Relaxed structures from a DFT study of interstitial O at the coincidence interface of B20 CoSi(001) with O-terminated α-quartz SiO2(0001)

They can include metastable forms and reference structures, such as a clean host or a free molecule. Learned potentials proposed many of the starting structures, and made any amorphous part.

A slab (Co81O85Si116, net moment 17.4 μB), relaxed in r2SCAN with the first 53 atoms held:
282
Lattice="8.7644 0 0 -4.3822 17.5288 0 0 0 35.24" pbc="T T F"
Si 1.779 1.91 15.223
Si 1.935 6.838 15.227
Si 5.923 9.866 15.174
Si 1.665 12.05 15.224
Si -2.712 14.77 15.237
Si 5.79 0.029 15.268
Si 5.902 5.007 15.296
O 5.599 11.293 15.894
O 2.257 5.487 15.989
O 2.32 0.68 16.086
O -2.026 13.551 16.119
O 5.605 1.396 16.151
O 0.958 2.953 16.174
O -3.425 15.816 16.23
O 1.158 16.252 16.186
O 5.63 6.295 16.271
O 6.083 8.739 16.335
O 1.351 13.187 16.349
O 1.503 8 16.36
O 1.635 10.843 16.373
O 6.093 3.86 16.478
Si -2.283 12.115 17.011
Si 5.41 2.585 17.376
Si 5.689 7.503 17.513
Co 2.191 9.478 17.699
Si 1.246 11.928 17.727
Si 1.324 3.064 17.773
Si 1.353 16.142 17.834
Si -3.097 16.15 17.826
Co 2.169 0.791 17.932
Co 6.529 5.221 17.875
Co 2.159 5.287 17.875
Si 1.224 7.343 17.906
Co -2.199 9.685 18.043
Co 2.145 14.01 18.05
Co 6.538 0.801 18.093
Co -2.212 14.024 18.121
Si -0.047 0.686 18.599
Si -0.047 5.081 18.567
Si -0.059 9.455 18.641
Si 4.325 13.792 18.649
Co 3.506 2.916 18.703
Si 4.292 5.077 18.677
Si 4.324 9.534 18.676
Co -0.844 11.763 18.687
Si 4.316 0.619 18.761
Co 7.871 2.94 18.836
Co -0.959 7.318 18.767
Co 3.523 7.393 18.766
Si -0.055 13.936 18.759
Co 3.342 11.687 18.855
Co -0.933 16.084 18.909
Co 3.48 16.097 18.883
O 3.845 3.497 6.536
O -0.759 5.775 6.501
O 3.689 8.123 6.607
O -0.445 11.126 6.559
O -0.39 16.191 6.612
O 7.13 1.285 6.722
O 3.469 12.962 6.702
O 1.078 4.445 7.75
O 6.383 2.27 7.75
O 1.137 9.523 7.778
O 2.349 15.027 7.889
O 2.377 5.023 8.037
Si -0.192 5.53 7.992
O 1.033 14.416 8.025
Si 3.523 3.78 8.1
Si 3.522 8.789 8.068
O 2.444 10.084 8.076
Si -0.082 10.649 8.057
Si 3.438 13.762 8.102
Si -0.119 15.639 8.099
Si 7.634 1.363 8.261
O 4.826 14.459 8.539
O 0.283 1.995 8.621
O 4.85 9.466 8.681
O 0.419 6.806 8.764
O -1.329 9.935 8.784
O -1.365 14.91 8.818
O 2.881 2.525 8.902
O 4.745 4.411 8.943
O 7.402 4.903 8.915
O 2.995 7.629 9.068
O 0.453 11.791 9.061
O 0.412 16.816 9.075
O 7.339 0.17 9.292
O 2.973 12.816 9.328
Si 6.135 9.56 9.644
Si -2.732 14.597 9.597
Si 1.499 2.199 9.669
Si 6.108 4.522 9.795
Si 1.607 7.198 9.773
Si 1.653 12.222 10.035
Si 1.651 17.111 10.053
O 6.427 8.149 10.384
O -2.521 13.227 10.434
O 1.637 0.847 10.519
O 6.428 3.104 10.525
O 1.1 8.467 10.637
O 1.17 3.417 10.679
O -3.099 15.761 10.654
O 1.894 5.982 10.796
O 5.817 10.656 10.797
O 2.117 15.766 10.813
O 5.868 5.637 10.949
O 2.127 10.938 10.899
O 5.54 0.688 11.13
O 1.069 13.334 11.066
Si -2.836 12.089 11.516
Si -2.987 17.123 11.492
Si 1.472 4.675 11.627
Si 6.087 7.111 11.56
Si 1.511 9.651 11.631
Si 5.985 2.117 11.729
Si 1.546 14.664 11.84
O 4.738 7.591 12.318
O 4.555 12.424 12.313
O 0.136 10.049 12.374
O 4.406 17.279 12.363
O 4.737 2.749 12.52
O 0.104 4.931 12.456
O -1.694 17.074 12.459
O 2.695 4.412 12.644
O -1.653 12.008 12.637
O 0.278 15.274 12.618
O 7.245 1.903 12.725
O -1.477 7.049 12.661
O 2.623 9.178 12.695
O 2.725 14.29 12.886
Si 8.182 0.795 13.449
Si 3.842 8.399 13.372
Si -0.636 11.011 13.386
Si -0.649 16.324 13.414
Si 3.78 3.596 13.492
Si -0.536 6.007 13.467
Si 3.834 13.282 13.465
O 0.702 1.518 14.086
O 0.283 17.455 14.11
O 0.656 6.79 14.221
O 4.749 9.492 14.163
O 0.44 11.907 14.206
O 4.719 4.654 14.304
O 4.941 14.137 14.267
O -1.429 10.052 14.431
O 3.053 2.634 14.542
O 3.242 7.379 14.458
O 3.067 12.247 14.477
O -1.493 15.45 14.474
O 7.266 0.055 14.584
O 7.303 5.211 14.551
Co 1.252 2.034 20.021
Si 6.476 4.25 20.006
Si 2.148 4.278 20.015
Co 5.62 6.396 20.033
Si 2.137 8.65 20.03
Co 1.222 10.753 19.996
Co 5.621 2.051 20.082
Co 1.255 6.405 20.055
Si 6.482 8.629 20.07
Co 5.624 10.807 20.119
Si -2.288 12.99 20.099
Si 2.11 13.037 20.119
Co -3.169 15.179 20.122
Si -2.28 17.412 20.115
Si 2.129 17.412 20.123
Co 1.238 15.188 20.172
Si 3.478 2.073 20.881
Si 7.874 2.07 20.897
Co 4.374 4.194 20.946
Si -0.891 6.441 20.858
Si 3.493 6.449 20.875
Si -0.914 10.831 20.864
Si 3.487 10.826 20.917
Co 0.024 4.19 20.963
Co 0.009 8.587 20.968
Co 4.386 8.583 20.978
Co 0.008 12.946 21.003
Co 4.359 12.952 21.04
Si -0.917 15.203 20.97
Si 3.487 15.204 20.95
Co 0.01 17.35 21.042
Co 4.374 17.355 21.029
Co 2.167 0.758 22.247
Co 2.179 5.115 22.213
Co 6.568 5.117 22.18
Co -2.211 9.502 22.231
Co 2.18 9.521 22.215
Co 6.568 0.762 22.261
Si 1.312 2.881 22.294
Si 5.671 2.892 22.284
Si 1.312 7.251 22.267
Si 5.696 7.252 22.277
Si 1.291 11.635 22.316
Si 5.699 11.644 22.342
Co -2.222 13.878 22.272
Co 2.191 13.886 22.291
Si -3.095 16.022 22.343
Si 1.293 16.03 22.376
Si -0.075 0.703 23.146
Co 7.793 2.955 23.144
Si -0.071 5.084 23.083
Si 4.314 5.069 23.088
Co -0.937 7.315 23.13
Co 3.454 7.301 23.129
Si -0.089 9.472 23.102
Si 4.331 9.453 23.124
Si -0.081 13.843 23.138
Si 4.273 0.689 23.171
Co 3.438 2.931 23.166
Co -0.934 11.684 23.187
Co 3.416 11.707 23.195
Si 4.322 13.828 23.186
Co -0.973 16.104 23.187
Co 3.418 16.08 23.211
Co 1.24 2.017 24.445
Co 5.603 2.012 24.403
Co 1.248 6.373 24.402
Co 5.64 6.373 24.409
Si 2.157 8.602 24.437
Co 1.282 10.724 24.423
Si 2.123 4.235 24.49
Si 6.513 4.261 24.52
Si 6.528 8.62 24.511
Co 5.643 10.759 24.478
Co 1.29 15.127 24.482
Co -3.16 15.157 24.495
Si -2.246 12.994 24.583
Si -2.287 17.38 24.617
Si 2.094 17.371 24.62
Si 2.144 12.966 24.659
Si -0.951 15.16 25.214
Si 3.482 2.076 25.338
Si 7.871 2.108 25.289
Co -0.006 4.231 25.331
Co 4.382 4.219 25.333
Si 3.529 6.435 25.306
Si -0.869 6.455 25.307
Co 4.406 8.537 25.335
Co 0.004 8.596 25.288
Co -0.049 13.048 25.332
Co 4.295 17.408 25.325
Si 3.517 10.819 25.35
Si -0.785 10.863 25.439
Co 4.415 12.949 25.434
Si 3.532 15.136 25.42
Co -0.026 17.35 25.455
Co 2.241 9.422 26.538
Co 6.48 0.998 26.622
Co 2.177 5.151 26.57
Co 6.565 5.194 26.611
Si 1.312 7.325 26.619
Co -2.16 9.502 26.62
Co 2.157 0.813 26.688
Co 1.154 11.507 26.829
Co 2.21 13.749 26.821
Co -2.208 13.883 26.797
Si 1.256 2.957 26.884
Si 5.673 7.288 26.941
Si 5.744 11.589 26.946
Co 2.241 16.252 26.914
Si 5.634 3.076 27
Co 0.227 15.165 27.07
Co -3.815 16.071 27.193
Si -0.12 0.805 27.429
Si -1.602 16.3 27.435
Si 4.368 0.901 27.501
Co 3.437 3.022 27.467
Co 7.846 2.998 27.454
Si 4.311 5.164 27.523
Co -0.831 7.346 27.485
Co 3.42 7.291 27.481
Si 4.377 9.412 27.518
Si -0.023 9.494 27.528
Co 3.497 11.531 27.472
Si -0.067 5.087 27.587
Si -0.219 13.057 27.622
Si 4.503 13.554 27.798
Si 1.611 6.35 28.741
Si 1.929 10.433 28.727
Si 3.318 15.497 28.69
O 3.957 14.092 29.333

A slab (Co81O85Si116, net moment 17.1 μB), relaxed in r2SCAN with the first 53 atoms held:
282
Lattice="8.7644 0 0 -4.3822 17.5288 0 0 0 35.24" pbc="T T F"
Si 1.779 1.91 15.223
Si 1.935 6.838 15.227
Si 5.923 9.866 15.174
Si 1.665 12.05 15.224
Si -2.712 14.77 15.237
Si 5.79 0.029 15.268
Si 5.902 5.007 15.296
O 5.599 11.293 15.894
O 2.257 5.487 15.989
O 2.32 0.68 16.086
O -2.026 13.551 16.119
O 5.605 1.396 16.151
O 0.958 2.953 16.174
O -3.425 15.816 16.23
O 1.158 16.252 16.186
O 5.63 6.295 16.271
O 6.083 8.739 16.335
O 1.351 13.187 16.349
O 1.503 8 16.36
O 1.635 10.843 16.373
O 6.093 3.86 16.478
Si -2.283 12.115 17.011
Si 5.41 2.585 17.376
Si 5.689 7.503 17.513
Co 2.191 9.478 17.699
Si 1.246 11.928 17.727
Si 1.324 3.064 17.773
Si 1.353 16.142 17.834
Si -3.097 16.15 17.826
Co 2.169 0.791 17.932
Co 6.529 5.221 17.875
Co 2.159 5.287 17.875
Si 1.224 7.343 17.906
Co -2.199 9.685 18.043
Co 2.145 14.01 18.05
Co 6.538 0.801 18.093
Co -2.212 14.024 18.121
Si -0.047 0.686 18.599
Si -0.047 5.081 18.567
Si -0.059 9.455 18.641
Si 4.325 13.792 18.649
Co 3.506 2.916 18.703
Si 4.292 5.077 18.677
Si 4.324 9.534 18.676
Co -0.844 11.763 18.687
Si 4.316 0.619 18.761
Co 7.871 2.94 18.836
Co -0.959 7.318 18.767
Co 3.523 7.393 18.766
Si -0.055 13.936 18.759
Co 3.342 11.687 18.855
Co -0.933 16.084 18.909
Co 3.48 16.097 18.883
O 3.842 3.49 6.535
O -0.76 5.769 6.5
O 3.689 8.116 6.61
O -0.446 11.118 6.559
O -0.39 16.172 6.605
O 7.131 1.28 6.722
O 3.472 12.95 6.708
O 6.384 2.268 7.749
O 1.079 4.443 7.751
O 1.139 9.521 7.78
O 2.354 15.027 7.892
O 2.379 5.02 8.037
Si -0.19 5.528 7.992
O 1.038 14.416 8.017
Si 3.524 3.777 8.099
Si 3.523 8.786 8.07
O 2.446 10.082 8.077
Si -0.081 10.647 8.057
Si 3.441 13.759 8.103
Si -0.117 15.635 8.098
Si 7.635 1.362 8.261
O 4.828 14.458 8.538
O 0.284 1.994 8.62
O 4.852 9.464 8.68
O 0.421 6.806 8.76
O -1.328 9.936 8.788
O -1.362 14.91 8.823
O 2.882 2.523 8.904
O 4.748 4.408 8.939
O 7.404 4.903 8.918
O 2.997 7.628 9.072
O 0.456 11.791 9.057
O 0.415 16.814 9.071
O 7.34 0.17 9.294
O 2.975 12.814 9.33
Si 6.135 9.557 9.646
Si -2.73 14.593 9.598
Si 1.499 2.195 9.669
Si 6.109 4.52 9.794
Si 1.607 7.196 9.773
Si 1.655 12.22 10.035
Si 1.651 17.11 10.052
O 6.427 8.146 10.383
O -2.52 13.22 10.431
O 1.636 0.84 10.515
O 6.428 3.102 10.524
O 1.099 8.463 10.639
O 1.169 3.41 10.682
O -3.099 15.754 10.659
O 1.89 5.978 10.793
O 5.815 10.651 10.8
O 2.116 15.765 10.813
O 5.866 5.635 10.949
O 2.126 10.934 10.897
O 5.538 0.685 11.128
O 1.07 13.332 11.066
Si -2.836 12.086 11.516
Si -2.986 17.119 11.492
Si 1.472 4.671 11.627
Si 6.087 7.108 11.559
Si 1.51 9.648 11.63
Si 5.985 2.114 11.729
Si 1.546 14.662 11.84
O 4.74 7.59 12.319
O 4.555 12.424 12.312
O 0.136 10.049 12.375
O 4.408 17.276 12.365
O 4.74 2.746 12.523
O 0.107 4.927 12.46
O -1.693 17.074 12.458
O 2.699 4.41 12.64
O -1.653 12.006 12.637
O 0.278 15.272 12.618
O 7.247 1.899 12.722
O -1.475 7.045 12.659
O 2.623 9.177 12.694
O 2.725 14.29 12.886
Si 8.183 0.793 13.449
Si 3.842 8.398 13.373
Si -0.635 11.011 13.386
Si -0.648 16.323 13.413
Si 3.782 3.595 13.491
Si -0.535 6.005 13.467
Si 3.834 13.281 13.465
O 0.702 1.517 14.086
O 0.283 17.454 14.11
O 0.656 6.79 14.221
O 4.749 9.492 14.163
O 0.44 11.907 14.207
O 4.72 4.653 14.304
O 4.942 14.136 14.267
O -1.428 10.051 14.431
O 3.053 2.635 14.541
O 3.243 7.379 14.459
O 3.067 12.246 14.476
O -1.493 15.45 14.474
O 7.266 0.055 14.584
O 7.303 5.211 14.551
Co 1.252 2.031 20.023
Si 6.477 4.247 20.005
Si 2.146 4.277 20.012
Co 1.257 6.411 20.048
Co 5.621 6.398 20.029
Si 2.137 8.651 20.028
Co 1.222 10.752 19.997
Co 5.623 2.048 20.086
Si 6.483 8.63 20.069
Co 5.625 10.806 20.122
Si -2.287 12.99 20.101
Si 2.11 13.037 20.117
Co -3.168 15.179 20.125
Si -2.28 17.411 20.118
Si 2.13 17.412 20.127
Co 1.238 15.189 20.173
Si 3.478 2.07 20.883
Si 7.874 2.068 20.9
Co 4.376 4.191 20.942
Si -0.89 6.439 20.855
Si 3.492 6.448 20.869
Si -0.912 10.834 20.867
Si 3.488 10.828 20.917
Co 0.022 4.186 20.959
Co 0.007 8.592 20.968
Co 4.385 8.586 20.977
Co 0.01 12.947 21.004
Co 4.362 12.951 21.042
Si -0.916 15.204 20.972
Si 3.488 15.206 20.952
Co 0.009 17.35 21.046
Co 4.375 17.354 21.035
Co 2.179 5.112 22.203
Co 6.566 5.114 22.177
Co -2.208 9.504 22.231
Co 2.182 9.523 22.215
Co 2.164 0.754 22.253
Co 6.571 0.757 22.269
Si 1.306 2.875 22.292
Si 5.67 2.887 22.29
Si 1.312 7.252 22.256
Si 5.698 7.254 22.266
Si 1.289 11.633 22.323
Si 5.701 11.645 22.345
Co -2.22 13.879 22.276
Co 2.192 13.883 22.286
Si -3.095 16.021 22.35
Si 1.296 16.032 22.377
Co 7.796 2.949 23.15
Si -0.071 5.086 23.073
Si 4.314 5.072 23.073
Co -0.941 7.322 23.118
Co 3.454 7.314 23.113
Si -0.087 9.469 23.109
Si 4.327 9.454 23.129
Si -0.077 13.843 23.138
Si -0.075 0.691 23.17
Si 4.271 0.689 23.184
Co 3.441 2.918 23.158
Co -0.931 11.681 23.193
Co 3.417 11.703 23.201
Si 4.324 13.833 23.183
Co -0.973 16.11 23.194
Co 3.42 16.078 23.215
Co 5.606 2.009 24.413
Si 2.109 4.234 24.43
Co 1.246 6.388 24.379
Co 5.638 6.386 24.396
Co 1.289 10.71 24.434
Co 1.237 2.015 24.453
Si 6.523 4.269 24.502
Si 2.151 8.591 24.456
Si 6.531 8.627 24.517
Co 5.63 10.757 24.477
Co 1.293 15.133 24.477
Co -3.154 15.159 24.502
Si -2.242 12.994 24.579
Si 2.139 12.96 24.645
Si -2.288 17.384 24.634
Si 2.095 17.39 24.617
Si -0.932 15.156 25.21
Si 7.866 2.116 25.301
Co 4.383 4.215 25.299
Co 0 4.255 25.329
Si -0.861 6.465 25.282
Si 3.522 6.472 25.267
Co 0.016 8.591 25.3
Co -0.037 13.04 25.325
Si 3.466 2.099 25.356
Co 4.395 8.538 25.356
Si 3.505 10.804 25.379
Si -0.78 10.866 25.446
Co 4.405 12.935 25.408
Si 3.524 15.116 25.42
Co 4.296 17.395 25.382
Co -0.038 17.367 25.5
Co 2.195 5.179 26.463
Co 6.577 5.203 26.591
Co 2.228 9.386 26.581
Co -2.161 9.524 26.616
Co 2.152 0.817 26.724
Co 6.469 1.012 26.662
Si 1.257 2.95 26.818
Si 1.281 7.262 26.769
Co -2.212 13.92 26.781
Co 2.197 16.278 26.797
Si 5.678 7.328 26.908
Co 1.135 11.475 26.861
Si 5.728 11.605 26.942
Co 2.16 13.716 26.85
Si 5.636 3.081 26.969
Co 0.21 15.143 27.096
Co -3.916 16.034 27.338
Co 7.86 3.05 27.431
Si 4.429 5.191 27.37
Co -0.885 7.355 27.424
Si -1.631 16.291 27.386
Si -0.128 0.861 27.457
Si 4.339 1.003 27.536
Co 3.399 3.185 27.523
Co 3.467 7.25 27.546
Si -0.019 9.466 27.535
Co 3.482 11.553 27.507
Si -0.013 5.176 27.623
Si 4.368 9.415 27.556
Si -0.273 13.019 27.61
Si 4.424 13.627 27.64
Si 2.874 15.206 28.613
Si 2.278 4.955 28.773
Si 1.973 10.362 28.755
O 2.919 6.392 29.213

A slab (Co81O85Si116, net moment 16.8 μB), relaxed in r2SCAN with the first 53 atoms held:
282
Lattice="8.7644 0 0 -4.3822 17.5288 0 0 0 35.24" pbc="T T F"
Si 1.779 1.91 15.223
Si 1.935 6.838 15.227
Si 5.923 9.866 15.174
Si 1.665 12.05 15.224
Si -2.712 14.77 15.237
Si 5.79 0.029 15.268
Si 5.902 5.007 15.296
O 5.599 11.293 15.894
O 2.257 5.487 15.989
O 2.32 0.68 16.086
O -2.026 13.551 16.119
O 5.605 1.396 16.151
O 0.958 2.953 16.174
O -3.425 15.816 16.23
O 1.158 16.252 16.186
O 5.63 6.295 16.271
O 6.083 8.739 16.335
O 1.351 13.187 16.349
O 1.503 8 16.36
O 1.635 10.843 16.373
O 6.093 3.86 16.478
Si -2.283 12.115 17.011
Si 5.41 2.585 17.376
Si 5.689 7.503 17.513
Co 2.191 9.478 17.699
Si 1.246 11.928 17.727
Si 1.324 3.064 17.773
Si 1.353 16.142 17.834
Si -3.097 16.15 17.826
Co 2.169 0.791 17.932
Co 6.529 5.221 17.875
Co 2.159 5.287 17.875
Si 1.224 7.343 17.906
Co -2.199 9.685 18.043
Co 2.145 14.01 18.05
Co 6.538 0.801 18.093
Co -2.212 14.024 18.121
Si -0.047 0.686 18.599
Si -0.047 5.081 18.567
Si -0.059 9.455 18.641
Si 4.325 13.792 18.649
Co 3.506 2.916 18.703
Si 4.292 5.077 18.677
Si 4.324 9.534 18.676
Co -0.844 11.763 18.687
Si 4.316 0.619 18.761
Co 7.871 2.94 18.836
Co -0.959 7.318 18.767
Co 3.523 7.393 18.766
Si -0.055 13.936 18.759
Co 3.342 11.687 18.855
Co -0.933 16.084 18.909
Co 3.48 16.097 18.883
O 3.843 3.492 6.537
O -0.759 5.77 6.501
O 3.69 8.118 6.611
O -0.448 11.118 6.559
O -0.392 16.162 6.602
O 7.13 1.281 6.724
O 3.473 12.946 6.713
O 6.384 2.27 7.751
O 1.079 4.443 7.755
O 1.139 9.522 7.782
O 2.358 15.031 7.896
O 2.379 5.023 8.034
Si -0.19 5.53 7.993
O 1.042 14.419 8.012
Si 3.524 3.78 8.1
Si 3.524 8.788 8.071
O 2.446 10.084 8.076
Si -0.081 10.649 8.058
Si 3.443 13.76 8.104
Si -0.116 15.636 8.098
Si 7.635 1.363 8.263
O 4.83 14.461 8.538
O 0.284 1.995 8.621
O 4.853 9.465 8.68
O 0.422 6.809 8.759
O -1.326 9.938 8.792
O -1.36 14.913 8.827
O 2.882 2.527 8.907
O 4.748 4.412 8.939
O 7.405 4.905 8.92
O 2.997 7.63 9.072
O 0.457 11.796 9.054
O 0.416 16.816 9.069
O 7.341 0.172 9.296
O 2.977 12.816 9.332
Si 6.136 9.558 9.647
Si -2.729 14.594 9.6
Si 1.5 2.195 9.67
Si 6.109 4.522 9.795
Si 1.608 7.196 9.773
Si 1.655 12.222 10.034
Si 1.651 17.111 10.053
O 6.428 8.146 10.383
O -2.521 13.219 10.429
O 1.638 0.837 10.511
O 6.427 3.103 10.524
O 1.1 8.46 10.643
O 1.168 3.407 10.687
O -3.099 15.752 10.663
O 1.893 5.974 10.789
O 5.814 10.651 10.803
O 2.115 15.767 10.815
O 2.124 10.934 10.895
O 5.866 5.636 10.95
O 5.536 0.687 11.127
O 1.07 13.333 11.065
Si -2.837 12.086 11.517
Si -2.986 17.119 11.492
Si 1.471 4.671 11.627
Si 6.085 7.11 11.56
Si 1.51 9.649 11.631
Si 5.984 2.115 11.728
Si 1.545 14.663 11.84
O 4.737 7.592 12.316
O 4.555 12.425 12.312
O 0.134 10.049 12.373
O 4.407 17.279 12.363
O 4.737 2.749 12.52
O 0.104 4.932 12.456
O -1.694 17.076 12.46
O 2.695 4.412 12.645
O -1.653 12.008 12.637
O 0.276 15.272 12.618
O 7.244 1.901 12.724
O -1.48 7.048 12.663
O 2.623 9.181 12.697
O 2.724 14.29 12.886
Si 8.182 0.795 13.449
Si 3.841 8.4 13.373
Si -0.636 11.011 13.385
Si -0.649 16.324 13.413
Si 3.78 3.596 13.492
Si -0.536 6.007 13.468
Si 3.833 13.282 13.465
O 0.701 1.518 14.086
O 0.284 17.454 14.11
O 0.656 6.79 14.221
O 4.749 9.492 14.164
O 0.441 11.906 14.206
O 4.72 4.654 14.304
O 4.941 14.137 14.267
O -1.429 10.052 14.431
O 3.053 2.634 14.542
O 3.242 7.379 14.458
O 3.067 12.247 14.477
O -1.493 15.45 14.474
O 7.266 0.055 14.584
O 7.304 5.211 14.552
Co 1.251 2.031 20.029
Si 6.473 4.244 20.01
Si 2.144 4.275 20.019
Co 5.617 6.39 20.032
Si 2.135 8.649 20.023
Co 1.223 10.752 19.989
Co 5.619 2.047 20.092
Co 1.254 6.406 20.051
Si 6.477 8.624 20.062
Co 5.629 10.81 20.113
Si -2.282 12.993 20.098
Si 2.112 13.04 20.114
Co -3.164 15.181 20.124
Si -2.278 17.414 20.12
Si 2.131 17.415 20.128
Co 1.24 15.193 20.171
Si 3.475 2.073 20.89
Si 7.872 2.07 20.907
Si -0.897 6.43 20.854
Si 3.486 6.441 20.874
Si -0.909 10.835 20.858
Si 3.492 10.826 20.907
Si 3.493 15.21 20.949
Co 0.02 4.186 20.964
Co 4.37 4.189 20.952
Co 0.007 8.584 20.963
Co 4.383 8.579 20.969
Co 0.01 12.951 21
Co 4.367 12.955 21.034
Si -0.912 15.206 20.972
Co 4.379 17.358 21.038
Co 0.006 17.352 21.051
Co 2.173 5.11 22.222
Co 6.553 5.108 22.185
Co -2.202 9.499 22.214
Co 2.173 9.524 22.2
Co 2.167 0.759 22.263
Co 6.565 0.759 22.273
Si 1.304 2.883 22.307
Si 5.66 2.888 22.303
Si 1.302 7.237 22.261
Si 5.683 7.241 22.269
Si 1.294 11.639 22.304
Si 5.715 11.648 22.324
Co -2.205 13.878 22.277
Co 2.197 13.887 22.278
Si -3.089 16.02 22.351
Si 1.302 16.036 22.376
Si -0.081 5.078 23.084
Si 4.302 5.064 23.1
Co -0.947 7.307 23.105
Co 3.445 7.289 23.121
Si -0.086 9.471 23.094
Si 4.319 9.45 23.098
Si -0.062 13.837 23.147
Si -0.083 0.694 23.173
Si 4.273 0.69 23.191
Co 3.432 2.929 23.196
Co 7.784 2.951 23.158
Co -0.917 11.691 23.191
Co 3.423 11.713 23.169
Si 4.334 13.839 23.171
Co -0.965 16.1 23.198
Co 3.429 16.075 23.211
Co 5.598 2.014 24.431
Co 1.231 6.377 24.41
Co 5.607 6.375 24.416
Si 2.124 8.589 24.388
Co 1.278 10.747 24.412
Co 5.628 10.761 24.431
Co 1.237 2.012 24.459
Si 2.114 4.257 24.497
Si 6.489 4.261 24.533
Si 6.524 8.617 24.459
Co -3.141 15.148 24.504
Co 1.305 15.136 24.477
Si -2.222 12.987 24.576
Si 2.155 12.985 24.607
Si -2.288 17.367 24.619
Si 2.1 17.393 24.616
Si -0.904 15.139 25.218
Si 7.849 2.115 25.309
Co -0.032 4.255 25.342
Si -0.902 6.464 25.271
Si 3.492 6.485 25.348
Co 0.012 8.583 25.267
Co 4.389 8.558 25.289
Si 3.501 10.843 25.326
Si 3.474 2.083 25.372
Co 4.355 4.242 25.386
Co 4.409 12.934 25.392
Co 0.016 13.003 25.367
Si 3.527 15.1 25.422
Co 4.291 17.382 25.372
Si -0.736 10.876 25.45
Co -0.028 17.35 25.495
Co 2.192 9.431 26.425
Co -2.149 9.525 26.514
Co 2.134 5.191 26.591
Co 6.52 5.215 26.619
Co 2.143 0.742 26.706
Co 6.474 1.03 26.682
Si 1.252 2.852 26.685
Si 1.262 7.296 26.81
Co -2.186 13.903 26.771
Co 2.207 16.279 26.782
Si 5.629 7.309 26.892
Si 5.785 11.643 26.887
Co 2.155 13.655 26.872
Si 5.619 3.115 27.04
Co 0.232 15.113 27.114
Co 1.134 11.36 27.188
Co -3.912 15.989 27.331
Co -0.93 7.387 27.397
Si 4.538 9.52 27.352
Si -1.626 16.24 27.393
Si -0.141 0.792 27.462
Si 4.345 0.955 27.526
Co 7.916 3.045 27.521
Co 3.355 3.071 27.517
Si -0.092 5.254 27.539
Si -0.105 9.473 27.482
Co 3.554 11.519 27.522
Si 4.253 5.244 27.567
Co 3.445 7.528 27.555
Si -0.284 12.993 27.648
Si 4.438 13.615 27.643
Si 2.443 9.896 28.611
Si 2.848 15.177 28.592
Si 1.569 4.015 28.743
O 2.603 8.52 29.387
